Relaxed surfaces of Ce2Ni4Al3 (Cmce)

Miller indices refer to the conventional cell with roughly a = 5.7 Å, b = 15.6 Å, c = 6.6 Å. A slab's termination, or an adsorbate's site, needn't be the most stable one. Unless it was free, the lattice is the bulk crystal's, which may come from another functional.

A (021) slab with C added as an adsorbate (48 Al, 1 C, 32 Ce and 64 Ni atoms), relaxed in RPBE with the first 74 atoms held:
145
Lattice="11.4406 0 0 0 20.6538 0 0 0 25.7696" pbc="T T F"
Al 2.86 18.528 6.809
Al 8.58 18.528 6.809
Ce 0 17.031 7.01
Ce 5.72 17.031 7.01
Ce 2.86 1.113 7.142
Ce 8.58 1.113 7.142
Ni 0 2.11 7.496
Ni 5.72 2.11 7.496
Ce 0 11.534 7.46
Ce 5.72 11.534 7.46
Ce 2.86 6.859 7.587
Ce 8.58 6.859 7.587
Ni 2.86 12.43 7.784
Ni 8.58 12.43 7.784
Al 1.419 4.022 7.865
Al 4.301 4.022 7.865
Al 7.139 4.022 7.865
Al 10.022 4.022 7.865
Al 1.468 14.413 8.161
Al 4.253 14.413 8.161
Al 7.188 14.413 8.161
Al 9.973 14.413 8.161
Ni 2.86 16.482 8.172
Ni 8.58 16.482 8.172
Ni 0 6.019 8.412
Ni 5.72 6.019 8.412
Ni 1.21 8.3 8.633
Ni 4.511 8.3 8.633
Ni 6.93 8.3 8.633
Ni 10.231 8.3 8.633
Ni 1.245 18.56 8.642
Ni 4.475 18.56 8.642
Ni 6.966 18.56 8.642
Ni 10.195 18.56 8.642
Al 0 0.025 8.761
Al 5.72 0.025 8.761
Al 2.86 10.248 8.962
Al 8.58 10.248 8.962
Ni 1.565 1.886 9.389
Ni 4.155 1.886 9.389
Ni 7.286 1.886 9.389
Ni 9.875 1.886 9.389
Ni 1.365 12.259 9.715
Ni 4.356 12.259 9.715
Ni 7.085 12.259 9.715
Ni 10.076 12.259 9.715
Ni 2.86 4.335 9.954
Ni 8.58 4.335 9.954
Ni 0 14.496 10.203
Ni 5.72 14.496 10.203
Al 1.42 16.603 10.168
Al 4.3 16.603 10.168
Al 7.141 16.603 10.168
Al 10.02 16.603 10.168
Al 1.411 6.507 10.429
Al 4.309 6.507 10.429
Al 7.131 6.507 10.429
Al 10.03 6.507 10.429
Ce 2.86 19.677 10.402
Ce 8.58 19.677 10.402
Ce 0 9.667 10.529
Ce 5.72 9.667 10.529
Ni 2.86 8.477 10.756
Ni 8.58 8.477 10.756
Ce 0 3.726 10.882
Ce 5.72 3.726 10.882
Ni 0 18.639 10.96
Ni 5.72 18.639 10.96
Ce 2.86 14.03 11.25
Ce 8.58 14.03 11.25
Al 2.86 2.134 11.468
Al 8.58 2.134 11.468
Al 0 12.518 11.802
Al 5.72 12.518 11.802
Ce 0.004 0.621 12.027
Ce 5.717 0.621 12.027
Ce 2.86 10.91 12.314
Ni 2.86 16.673 12.307
Ni 8.58 16.658 12.311
Ce 8.58 10.965 12.42
Ni 5.726 6.171 12.505
Ni 11.435 6.171 12.505
Ce 2.86 4.968 12.692
Ce 8.58 5.006 12.736
Al 1.436 8.166 12.909
Al 4.284 8.166 12.909
Al 7.163 8.158 12.862
Al 9.998 8.158 12.862
Ce -0.001 15.628 12.867
Ce 5.721 15.628 12.867
Ni 8.58 0.147 13.062
Ni 2.86 0.151 13.07
Al 1.438 18.703 13.104
Al 4.282 18.703 13.104
Al 7.159 18.699 13.102
Al 10.002 18.699 13.102
Ni 5.745 10.337 13.293
Ni 11.416 10.337 13.293
Ni 1.516 2.392 13.566
Ni 4.204 2.392 13.566
Ni 7.233 2.381 13.558
Ni 9.928 2.381 13.558
Ni 1.399 12.743 13.818
Ni 4.321 12.743 13.818
Ni 6.911 12.783 13.929
Ni 10.25 12.783 13.929
Al 5.744 4.364 14.275
Al 11.417 4.364 14.275
Al 2.86 14.641 14.534
Al 8.58 14.604 14.48
Ni 1.608 16.744 14.628
Ni 4.113 16.744 14.628
Ni 7.342 16.743 14.629
Ni 9.819 16.743 14.629
Ni 1.564 6.28 14.651
Ni 4.157 6.28 14.651
Ni 7.356 6.36 14.656
Ni 9.805 6.36 14.656
Ni 8.58 8.664 14.874
Ni 2.86 8.543 14.96
Al 7.113 0.233 15.107
Al 10.048 0.233 15.107
Al 1.404 0.251 15.125
Al 4.316 0.251 15.125
Ni 0.003 18.826 15.101
Ni 5.718 18.826 15.101
Al 1.449 10.59 15.353
Al 4.271 10.59 15.353
Al 7.14 10.648 15.412
Al 10.021 10.648 15.412
Ni 5.728 2.214 15.48
Ni 11.433 2.214 15.48
Ni 8.58 12.53 15.72
Ce 8.58 3.108 15.815
Ce 2.86 3.226 15.813
C 2.86 6.899 15.826
Ce 5.823 7.801 15.827
Ce 11.338 7.801 15.827
Ni 2.86 12.524 15.797
Ce 0.101 13.531 16.122
Ce 5.619 13.531 16.122
Ce 2.86 18.267 16.256
Ce 8.58 18.278 16.265
Al 5.725 16.776 16.462
Al 11.436 16.776 16.462

A (021) slab with C added as an adsorbate (48 Al, 1 C, 32 Ce and 64 Ni atoms), relaxed in RPBE with the first 74 atoms held:
145
Lattice="11.4406 0 0 0 20.6538 0 0 0 25.7696" pbc="T T F"
Al 2.86 18.528 6.809
Al 8.58 18.528 6.809
Ce 0 17.031 7.01
Ce 5.72 17.031 7.01
Ce 2.86 1.113 7.142
Ce 8.58 1.113 7.142
Ni 0 2.11 7.496
Ni 5.72 2.11 7.496
Ce 0 11.534 7.46
Ce 5.72 11.534 7.46
Ce 2.86 6.859 7.587
Ce 8.58 6.859 7.587
Ni 2.86 12.43 7.784
Ni 8.58 12.43 7.784
Al 1.419 4.022 7.865
Al 4.301 4.022 7.865
Al 7.139 4.022 7.865
Al 10.022 4.022 7.865
Al 1.468 14.413 8.161
Al 4.253 14.413 8.161
Al 7.188 14.413 8.161
Al 9.973 14.413 8.161
Ni 2.86 16.482 8.172
Ni 8.58 16.482 8.172
Ni 0 6.019 8.412
Ni 5.72 6.019 8.412
Ni 1.21 8.3 8.633
Ni 4.511 8.3 8.633
Ni 6.93 8.3 8.633
Ni 10.231 8.3 8.633
Ni 1.245 18.56 8.642
Ni 4.475 18.56 8.642
Ni 6.966 18.56 8.642
Ni 10.195 18.56 8.642
Al 0 0.025 8.761
Al 5.72 0.025 8.761
Al 2.86 10.248 8.962
Al 8.58 10.248 8.962
Ni 1.565 1.886 9.389
Ni 4.155 1.886 9.389
Ni 7.286 1.886 9.389
Ni 9.875 1.886 9.389
Ni 1.365 12.259 9.715
Ni 4.356 12.259 9.715
Ni 7.085 12.259 9.715
Ni 10.076 12.259 9.715
Ni 2.86 4.335 9.954
Ni 8.58 4.335 9.954
Ni 0 14.496 10.203
Ni 5.72 14.496 10.203
Al 1.42 16.603 10.168
Al 4.3 16.603 10.168
Al 7.141 16.603 10.168
Al 10.02 16.603 10.168
Al 1.411 6.507 10.429
Al 4.309 6.507 10.429
Al 7.131 6.507 10.429
Al 10.03 6.507 10.429
Ce 2.86 19.677 10.402
Ce 8.58 19.677 10.402
Ce 0 9.667 10.529
Ce 5.72 9.667 10.529
Ni 2.86 8.477 10.756
Ni 8.58 8.477 10.756
Ce 0 3.726 10.882
Ce 5.72 3.726 10.882
Ni 0 18.639 10.96
Ni 5.72 18.639 10.96
Ce 2.86 14.03 11.25
Ce 8.58 14.03 11.25
Al 2.86 2.134 11.468
Al 8.58 2.134 11.468
Al 0 12.518 11.802
Al 5.72 12.518 11.802
Ce 0.013 0.641 12.041
Ce 5.707 0.641 12.041
Ce 8.58 10.895 12.347
Ni 2.86 16.653 12.321
Ni 8.58 16.683 12.321
Ni 0.015 6.176 12.511
Ni 5.705 6.176 12.511
Ce 2.86 10.956 12.519
Ce 2.86 4.958 12.721
Ce 8.58 4.995 12.734
Al 7.166 8.13 12.829
Al 9.995 8.13 12.829
Al 1.448 8.144 12.875
Al 4.273 8.144 12.875
Ce 0 15.641 12.861
Ce 5.721 15.641 12.861
Ni 2.86 0.164 13.081
Ni 8.58 0.156 13.057
Al 1.442 18.704 13.103
Al 4.278 18.704 13.103
Al 7.155 18.719 13.104
Al 10.006 18.719 13.104
Ni 5.757 10.31 13.334
Ni 11.404 10.31 13.334
Ni 1.525 2.424 13.571
Ni 4.195 2.424 13.571
Ni 7.255 2.397 13.556
Ni 9.906 2.397 13.556
Ni 7.166 12.778 13.81
Ni 9.994 12.778 13.81
Ni 1.111 12.785 13.962
Ni 4.609 12.785 13.962
Al 5.752 4.394 14.258
Al 11.409 4.394 14.258
Al 2.86 14.6 14.447
Al 8.58 14.707 14.508
Ni 7.369 6.368 14.639
Ni 9.792 6.368 14.639
Ni 1.617 16.744 14.64
Ni 4.104 16.744 14.64
Ni 7.315 16.784 14.645
Ni 9.846 16.784 14.645
Ni 1.581 6.325 14.726
Ni 4.14 6.325 14.726
Ni 8.58 8.689 14.833
Ni 2.86 8.707 14.867
Al 7.118 0.249 15.109
Al 10.043 0.249 15.109
Al 1.417 0.298 15.141
Al 4.303 0.298 15.141
Ni 0.019 18.862 15.104
Ni 5.701 18.862 15.104
Ni 5.752 2.237 15.445
Ni 11.409 2.237 15.445
Al 7.188 10.705 15.416
Al 9.973 10.705 15.416
Al 1.385 10.66 15.452
Al 4.336 10.66 15.452
Ce 5.8 7.866 15.714
Ce 11.361 7.866 15.714
Ni 2.86 12.521 15.654
Ce 8.58 3.125 15.828
Ni 8.58 12.643 15.843
C 2.86 5.588 15.866
Ce 2.86 3.4 16.006
Ce 5.807 13.618 16.132
Ce 11.354 13.618 16.132
Ce 2.86 18.313 16.252
Ce 8.58 18.291 16.264
Al 0.01 16.831 16.484
Al 5.71 16.831 16.484

A (021) slab (48 Al, 32 Ce and 64 Ni atoms), relaxed in RPBE with the first 74 atoms held:
144
Lattice="11.4406 0 0 0 20.6538 0 0 0 25.7696" pbc="T T F"
Al 2.86 18.528 6.809
Al 8.58 18.528 6.809
Ce 0 17.031 7.01
Ce 5.72 17.031 7.01
Ce 2.86 1.113 7.142
Ce 8.58 1.113 7.142
Ni 0 2.11 7.496
Ni 5.72 2.11 7.496
Ce 0 11.534 7.46
Ce 5.72 11.534 7.46
Ce 2.86 6.859 7.587
Ce 8.58 6.859 7.587
Ni 2.86 12.43 7.784
Ni 8.58 12.43 7.784
Al 1.419 4.022 7.865
Al 4.301 4.022 7.865
Al 7.139 4.022 7.865
Al 10.022 4.022 7.865
Al 1.468 14.413 8.161
Al 4.253 14.413 8.161
Al 7.188 14.413 8.161
Al 9.973 14.413 8.161
Ni 2.86 16.482 8.172
Ni 8.58 16.482 8.172
Ni 0 6.019 8.412
Ni 5.72 6.019 8.412
Ni 1.21 8.3 8.633
Ni 4.511 8.3 8.633
Ni 6.93 8.3 8.633
Ni 10.231 8.3 8.633
Ni 1.245 18.56 8.642
Ni 4.475 18.56 8.642
Ni 6.966 18.56 8.642
Ni 10.195 18.56 8.642
Al 0 0.025 8.761
Al 5.72 0.025 8.761
Al 2.86 10.248 8.962
Al 8.58 10.248 8.962
Ni 1.565 1.886 9.389
Ni 4.155 1.886 9.389
Ni 7.286 1.886 9.389
Ni 9.875 1.886 9.389
Ni 1.365 12.259 9.715
Ni 4.356 12.259 9.715
Ni 7.085 12.259 9.715
Ni 10.076 12.259 9.715
Ni 2.86 4.335 9.954
Ni 8.58 4.335 9.954
Ni 0 14.496 10.203
Ni 5.72 14.496 10.203
Al 1.42 16.603 10.168
Al 4.3 16.603 10.168
Al 7.141 16.603 10.168
Al 10.02 16.603 10.168
Al 1.411 6.507 10.429
Al 4.309 6.507 10.429
Al 7.131 6.507 10.429
Al 10.03 6.507 10.429
Ce 2.86 19.677 10.402
Ce 8.58 19.677 10.402
Ce 0 9.667 10.529
Ce 5.72 9.667 10.529
Ni 2.86 8.477 10.756
Ni 8.58 8.477 10.756
Ce 0 3.726 10.882
Ce 5.72 3.726 10.882
Ni 0 18.639 10.96
Ni 5.72 18.639 10.96
Ce 2.86 14.03 11.25
Ce 8.58 14.03 11.25
Al 2.86 2.134 11.468
Al 8.58 2.134 11.468
Al 0 12.518 11.802
Al 5.72 12.518 11.802
Ce 0.005 0.618 12.023
Ce 5.715 0.618 12.023
Ni 2.86 16.647 12.318
Ni 8.58 16.678 12.313
Ce 8.58 10.889 12.354
Ni 0.009 6.173 12.513
Ni 5.711 6.173 12.513
Ce 2.86 10.976 12.515
Ce 2.86 4.991 12.746
Ce 8.58 4.981 12.739
Al 7.168 8.128 12.833
Al 9.993 8.128 12.833
Al 1.454 8.16 12.846
Al 4.266 8.16 12.846
Ce 5.723 15.635 12.865
Ce 11.437 15.635 12.865
Ni 2.86 0.153 13.068
Ni 8.58 0.163 13.069
Al 1.442 18.692 13.103
Al 4.278 18.692 13.103
Al 7.16 18.71 13.104
Al 10.001 18.71 13.104
Ni 5.748 10.308 13.325
Ni 11.413 10.308 13.325
Ni 1.499 2.393 13.559
Ni 4.222 2.393 13.559
Ni 7.215 2.395 13.554
Ni 9.946 2.395 13.554
Ni 7.16 12.754 13.812
Ni 10.001 12.754 13.812
Ni 1.117 12.774 13.96
Ni 4.603 12.774 13.96
Al 0.003 4.407 14.305
Al 5.718 4.407 14.305
Al 2.86 14.583 14.46
Al 8.58 14.677 14.522
Ni 7.373 6.35 14.634
Ni 9.788 6.35 14.634
Ni 1.652 6.367 14.639
Ni 4.068 6.367 14.639
Ni 1.621 16.73 14.638
Ni 4.099 16.73 14.638
Ni 7.323 16.765 14.638
Ni 9.838 16.765 14.638
Ni 8.58 8.644 14.844
Ni 2.86 8.663 14.874
Al 1.396 0.244 15.115
Al 4.325 0.244 15.115
Al 7.11 0.244 15.11
Al 10.051 0.244 15.11
Ni 0.009 18.831 15.098
Ni 5.712 18.831 15.098
Al 1.392 10.633 15.447
Al 4.328 10.633 15.447
Al 7.182 10.652 15.417
Al 9.979 10.652 15.417
Ni 0.001 2.228 15.485
Ni 5.719 2.228 15.485
Ce 5.741 7.802 15.676
Ce 11.419 7.802 15.676
Ni 2.86 12.5 15.66
Ce 2.86 3.122 15.814
Ce 8.58 3.119 15.809
Ni 8.58 12.596 15.83
Ce 5.81 13.582 16.131
Ce 11.351 13.582 16.131
Ce 2.86 18.284 16.26
Ce 8.58 18.28 16.263
Al 0.005 16.8 16.477
Al 5.715 16.8 16.477

A (021) slab with O added as an adsorbate (48 Al, 32 Ce, 64 Ni and 1 O atoms), relaxed in RPBE with the first 74 atoms held:
145
Lattice="11.4406 0 0 0 20.6538 0 0 0 25.7696" pbc="T T F"
Al 2.86 18.528 6.809
Al 8.58 18.528 6.809
Ce 0 17.031 7.01
Ce 5.72 17.031 7.01
Ce 2.86 1.113 7.142
Ce 8.58 1.113 7.142
Ni 0 2.11 7.496
Ni 5.72 2.11 7.496
Ce 0 11.534 7.46
Ce 5.72 11.534 7.46
Ce 2.86 6.859 7.587
Ce 8.58 6.859 7.587
Ni 2.86 12.43 7.784
Ni 8.58 12.43 7.784
Al 1.419 4.022 7.865
Al 4.301 4.022 7.865
Al 7.139 4.022 7.865
Al 10.022 4.022 7.865
Al 1.468 14.413 8.161
Al 4.253 14.413 8.161
Al 7.188 14.413 8.161
Al 9.973 14.413 8.161
Ni 2.86 16.482 8.172
Ni 8.58 16.482 8.172
Ni 0 6.019 8.412
Ni 5.72 6.019 8.412
Ni 1.21 8.3 8.633
Ni 4.511 8.3 8.633
Ni 6.93 8.3 8.633
Ni 10.231 8.3 8.633
Ni 1.245 18.56 8.642
Ni 4.475 18.56 8.642
Ni 6.966 18.56 8.642
Ni 10.195 18.56 8.642
Al 0 0.025 8.761
Al 5.72 0.025 8.761
Al 2.86 10.248 8.962
Al 8.58 10.248 8.962
Ni 1.565 1.886 9.389
Ni 4.155 1.886 9.389
Ni 7.286 1.886 9.389
Ni 9.875 1.886 9.389
Ni 1.365 12.259 9.715
Ni 4.356 12.259 9.715
Ni 7.085 12.259 9.715
Ni 10.076 12.259 9.715
Ni 2.86 4.335 9.954
Ni 8.58 4.335 9.954
Ni 0 14.496 10.203
Ni 5.72 14.496 10.203
Al 1.42 16.603 10.168
Al 4.3 16.603 10.168
Al 7.141 16.603 10.168
Al 10.02 16.603 10.168
Al 1.411 6.507 10.429
Al 4.309 6.507 10.429
Al 7.131 6.507 10.429
Al 10.03 6.507 10.429
Ce 2.86 19.677 10.402
Ce 8.58 19.677 10.402
Ce 0 9.667 10.529
Ce 5.72 9.667 10.529
Ni 2.86 8.477 10.756
Ni 8.58 8.477 10.756
Ce 0 3.726 10.882
Ce 5.72 3.726 10.882
Ni 0 18.639 10.96
Ni 5.72 18.639 10.96
Ce 2.86 14.03 11.25
Ce 8.58 14.03 11.25
Al 2.86 2.134 11.468
Al 8.58 2.134 11.468
Al 0 12.518 11.802
Al 5.72 12.518 11.802
Ce 5.726 0.619 12.025
Ce 11.435 0.619 12.025
Ni 2.86 16.643 12.316
Ni 8.58 16.672 12.322
Ce 8.58 10.886 12.35
Ni 0.014 6.17 12.517
Ni 5.706 6.17 12.517
Ce 2.86 10.987 12.533
Ce 8.58 4.982 12.742
Ce 2.86 4.976 12.771
Al 7.167 8.126 12.832
Al 9.994 8.126 12.832
Al 1.456 8.161 12.841
Al 4.264 8.161 12.841
Ce 0.016 15.643 12.875
Ce 5.705 15.643 12.875
Ni 2.86 0.146 13.001
Ni 8.58 0.16 13.083
Al 1.447 18.688 13.098
Al 4.274 18.688 13.098
Al 7.164 18.706 13.106
Al 9.997 18.706 13.106
Ni 5.744 10.309 13.329
Ni 11.417 10.309 13.329
Ni 7.242 2.403 13.546
Ni 9.919 2.403 13.546
Ni 1.518 2.377 13.58
Ni 4.203 2.377 13.58
Ni 7.166 12.751 13.808
Ni 9.995 12.751 13.808
Ni 1.108 12.792 13.964
Ni 4.612 12.792 13.964
Al 0.013 4.415 14.317
Al 5.708 4.415 14.317
Al 2.86 14.596 14.454
Al 8.58 14.681 14.51
Ni 1.654 6.391 14.64
Ni 4.067 6.391 14.64
Ni 7.375 6.352 14.636
Ni 9.786 6.352 14.636
Ni 1.637 16.754 14.65
Ni 4.084 16.754 14.65
Ni 7.315 16.76 14.647
Ni 9.846 16.76 14.647
Ni 8.58 8.645 14.842
Ni 2.86 8.691 14.869
Al 1.316 0.237 15.044
Al 4.404 0.237 15.044
Ni 0.007 18.824 15.093
Ni 5.713 18.824 15.093
Al 7.139 0.236 15.156
Al 10.022 0.236 15.156
Al 7.186 10.655 15.417
Al 9.975 10.655 15.417
Ni 5.754 2.237 15.458
Ni 11.407 2.237 15.458
Al 1.385 10.651 15.457
Al 4.335 10.651 15.457
Ce 5.739 7.813 15.674
Ce 11.422 7.813 15.674
Ni 2.86 12.51 15.65
Ce 8.58 3.138 15.822
Ni 8.58 12.605 15.836
Ce 2.86 2.881 15.912
Ce 5.832 13.59 16.131
Ce 11.329 13.59 16.131
O 2.86 0.192 16.177
Ce 8.58 18.246 16.277
Ce 2.86 18.451 16.315
Al 0.031 16.813 16.482
Al 5.689 16.813 16.482

A (021) slab with O added as an adsorbate (48 Al, 32 Ce, 64 Ni and 1 O atoms), relaxed in RPBE with the first 74 atoms held:
145
Lattice="11.4406 0 0 0 20.6538 0 0 0 25.7696" pbc="T T F"
Al 2.86 18.528 6.809
Al 8.58 18.528 6.809
Ce 0 17.031 7.01
Ce 5.72 17.031 7.01
Ce 2.86 1.113 7.142
Ce 8.58 1.113 7.142
Ni 0 2.11 7.496
Ni 5.72 2.11 7.496
Ce 0 11.534 7.46
Ce 5.72 11.534 7.46
Ce 2.86 6.859 7.587
Ce 8.58 6.859 7.587
Ni 2.86 12.43 7.784
Ni 8.58 12.43 7.784
Al 1.419 4.022 7.865
Al 4.301 4.022 7.865
Al 7.139 4.022 7.865
Al 10.022 4.022 7.865
Al 1.468 14.413 8.161
Al 4.253 14.413 8.161
Al 7.188 14.413 8.161
Al 9.973 14.413 8.161
Ni 2.86 16.482 8.172
Ni 8.58 16.482 8.172
Ni 0 6.019 8.412
Ni 5.72 6.019 8.412
Ni 1.21 8.3 8.633
Ni 4.511 8.3 8.633
Ni 6.93 8.3 8.633
Ni 10.231 8.3 8.633
Ni 1.245 18.56 8.642
Ni 4.475 18.56 8.642
Ni 6.966 18.56 8.642
Ni 10.195 18.56 8.642
Al 0 0.025 8.761
Al 5.72 0.025 8.761
Al 2.86 10.248 8.962
Al 8.58 10.248 8.962
Ni 1.565 1.886 9.389
Ni 4.155 1.886 9.389
Ni 7.286 1.886 9.389
Ni 9.875 1.886 9.389
Ni 1.365 12.259 9.715
Ni 4.356 12.259 9.715
Ni 7.085 12.259 9.715
Ni 10.076 12.259 9.715
Ni 2.86 4.335 9.954
Ni 8.58 4.335 9.954
Ni 0 14.496 10.203
Ni 5.72 14.496 10.203
Al 1.42 16.603 10.168
Al 4.3 16.603 10.168
Al 7.141 16.603 10.168
Al 10.02 16.603 10.168
Al 1.411 6.507 10.429
Al 4.309 6.507 10.429
Al 7.131 6.507 10.429
Al 10.03 6.507 10.429
Ce 2.86 19.677 10.402
Ce 8.58 19.677 10.402
Ce 0 9.667 10.529
Ce 5.72 9.667 10.529
Ni 2.86 8.477 10.756
Ni 8.58 8.477 10.756
Ce 0 3.726 10.882
Ce 5.72 3.726 10.882
Ni 0 18.639 10.96
Ni 5.72 18.639 10.96
Ce 2.86 14.03 11.25
Ce 8.58 14.03 11.25
Al 2.86 2.134 11.468
Al 8.58 2.134 11.468
Al 0 12.518 11.802
Al 5.72 12.518 11.802
Ce 5.72 0.56 12.009
Ce 0 0.712 12.108
Ni 2.907 16.674 12.284
Ni 8.534 16.674 12.284
Ce 2.814 10.943 12.391
Ce 8.626 10.943 12.391
Ni 0 6.125 12.462
Ni 5.72 6.221 12.547
Ce 2.854 4.996 12.739
Ce 8.587 4.996 12.739
Ce 5.72 15.571 12.795
Al 1.435 8.12 12.856
Al 10.005 8.12 12.856
Al 4.256 8.176 12.863
Al 7.185 8.176 12.863
Ce 0 15.656 12.928
Ni 2.896 0.147 13.071
Ni 8.544 0.147 13.071
Al 4.275 18.645 13.149
Al 7.165 18.645 13.149
Al 1.425 18.748 13.069
Al 10.015 18.748 13.069
Ni 0 10.298 13.329
Ni 5.72 10.343 13.29
Ni 4.359 2.383 13.495
Ni 7.082 2.383 13.495
Ni 1.747 2.406 13.671
Ni 9.693 2.406 13.671
Ni 1.291 12.78 13.905
Ni 4.42 12.751 13.867
Ni 7.02 12.751 13.867
Ni 10.149 12.78 13.905
Al 0 4.257 14.204
Al 5.72 4.5 14.354
Al 2.871 14.629 14.529
Al 8.57 14.629 14.529
Ni 3.892 6.324 14.622
Ni 7.549 6.324 14.622
Ni 1.885 16.862 14.56
Ni 9.555 16.862 14.56
Ni 1.423 6.333 14.675
Ni 10.018 6.333 14.675
Ni 4.361 16.634 14.702
Ni 7.08 16.634 14.702
Ni 2.795 8.599 14.877
Ni 8.646 8.599 14.877
Al 1.42 0.212 15.124
Al 10.02 0.212 15.124
Al 4.339 0.273 15.127
Al 7.102 0.273 15.127
Ni 0 18.765 15.117
Ni 5.72 18.842 15.163
Ni 0 2.128 15.334
Al 1.454 10.633 15.41
Al 4.285 10.571 15.369
Al 7.156 10.571 15.369
Al 9.986 10.633 15.41
Ni 5.72 2.292 15.532
Ce 5.72 7.687 15.638
Ce 2.972 3.18 15.836
Ce 8.468 3.18 15.836
Ce 0 7.902 15.796
Ni 2.897 12.514 15.761
Ni 8.544 12.514 15.761
Ce 5.72 13.57 16.101
Al 0 16.558 16.083
Ce 2.922 18.313 16.252
Ce 8.518 18.313 16.252
Ce 0 13.366 16.477
Al 5.72 16.839 16.723
O 0 15.253 17.304

A (021) slab (48 Al, 32 Ce and 64 Ni atoms), relaxed in RPBE with the first 74 atoms held:
144
Lattice="11.4406 0 0 0 20.6538 0 0 0 25.7696" pbc="T T F"
Al 2.86 18.528 6.809
Al 8.58 18.528 6.809
Ce 0 17.031 7.01
Ce 5.72 17.031 7.01
Ce 2.86 1.113 7.142
Ce 8.58 1.113 7.142
Ni 0 2.11 7.496
Ni 5.72 2.11 7.496
Ce 0 11.534 7.46
Ce 5.72 11.534 7.46
Ce 2.86 6.859 7.587
Ce 8.58 6.859 7.587
Ni 2.86 12.43 7.784
Ni 8.58 12.43 7.784
Al 1.419 4.022 7.865
Al 4.301 4.022 7.865
Al 7.139 4.022 7.865
Al 10.022 4.022 7.865
Al 1.468 14.413 8.161
Al 4.253 14.413 8.161
Al 7.188 14.413 8.161
Al 9.973 14.413 8.161
Ni 2.86 16.482 8.172
Ni 8.58 16.482 8.172
Ni 0 6.019 8.412
Ni 5.72 6.019 8.412
Ni 1.21 8.3 8.633
Ni 4.511 8.3 8.633
Ni 6.93 8.3 8.633
Ni 10.231 8.3 8.633
Ni 1.245 18.56 8.642
Ni 4.475 18.56 8.642
Ni 6.966 18.56 8.642
Ni 10.195 18.56 8.642
Al 0 0.025 8.761
Al 5.72 0.025 8.761
Al 2.86 10.248 8.962
Al 8.58 10.248 8.962
Ni 1.565 1.886 9.389
Ni 4.155 1.886 9.389
Ni 7.286 1.886 9.389
Ni 9.875 1.886 9.389
Ni 1.365 12.259 9.715
Ni 4.356 12.259 9.715
Ni 7.085 12.259 9.715
Ni 10.076 12.259 9.715
Ni 2.86 4.335 9.954
Ni 8.58 4.335 9.954
Ni 0 14.496 10.203
Ni 5.72 14.496 10.203
Al 1.42 16.603 10.168
Al 4.3 16.603 10.168
Al 7.141 16.603 10.168
Al 10.02 16.603 10.168
Al 1.411 6.507 10.429
Al 4.309 6.507 10.429
Al 7.131 6.507 10.429
Al 10.03 6.507 10.429
Ce 2.86 19.677 10.402
Ce 8.58 19.677 10.402
Ce 0 9.667 10.529
Ce 5.72 9.667 10.529
Ni 2.86 8.477 10.756
Ni 8.58 8.477 10.756
Ce 0 3.726 10.882
Ce 5.72 3.726 10.882
Ni 0 18.639 10.96
Ni 5.72 18.639 10.96
Ce 2.86 14.03 11.25
Ce 8.58 14.03 11.25
Al 2.86 2.134 11.468
Al 8.58 2.134 11.468
Al 0 12.518 11.802
Al 5.72 12.518 11.802
Ce 5.72 0.57 12.016
Ce 0 0.701 12.11
Ni 2.914 16.673 12.292
Ni 8.526 16.673 12.292
Ce 2.835 10.928 12.39
Ce 8.605 10.928 12.39
Ni 0 6.129 12.463
Ni 5.72 6.214 12.543
Ce 2.855 4.995 12.745
Ce 8.586 4.995 12.745
Ce 5.72 15.586 12.798
Al 1.436 8.122 12.85
Al 10.005 8.122 12.85
Al 4.257 8.165 12.855
Al 7.183 8.165 12.855
Ce 0 15.675 12.922
Ni 2.899 0.151 13.067
Ni 8.541 0.151 13.067
Al 1.443 18.739 13.067
Al 9.998 18.739 13.067
Al 4.281 18.656 13.157
Al 7.16 18.656 13.157
Ni 0 10.305 13.334
Ni 5.72 10.328 13.308
Ni 4.344 2.389 13.504
Ni 7.097 2.389 13.504
Ni 1.723 2.411 13.66
Ni 9.718 2.411 13.66
Ni 4.423 12.745 13.873
Ni 7.017 12.745 13.873
Ni 1.303 12.794 13.882
Ni 10.138 12.794 13.882
Al 0 4.273 14.21
Al 5.72 4.507 14.359
Al 2.898 14.636 14.509
Al 8.542 14.636 14.509
Ni 3.892 6.346 14.623
Ni 7.549 6.346 14.623
Ni 1.85 16.832 14.571
Ni 9.591 16.832 14.571
Ni 1.428 6.348 14.673
Ni 10.012 6.348 14.673
Ni 4.35 16.657 14.706
Ni 7.09 16.657 14.706
Ni 2.796 8.637 14.867
Ni 8.644 8.637 14.867
Ni 0 18.842 15.044
Al 1.427 0.236 15.124
Al 10.014 0.236 15.124
Al 4.335 0.259 15.139
Al 7.105 0.259 15.139
Ni 5.72 18.843 15.172
Ni 0 2.155 15.366
Al 4.28 10.61 15.395
Al 7.161 10.61 15.395
Al 1.449 10.672 15.419
Al 9.992 10.672 15.419
Ni 5.72 2.283 15.519
Ce 5.72 7.719 15.631
Ce 2.969 3.165 15.842
Ce 8.472 3.165 15.842
Ce 0 7.927 15.781
Ni 2.881 12.558 15.782
Ni 8.56 12.558 15.782
Ce 0 13.492 16.146
Ce 5.72 13.606 16.106
Al 0 16.724 16.182
Ce 2.873 18.281 16.285
Ce 8.568 18.281 16.285
Al 5.72 16.863 16.72
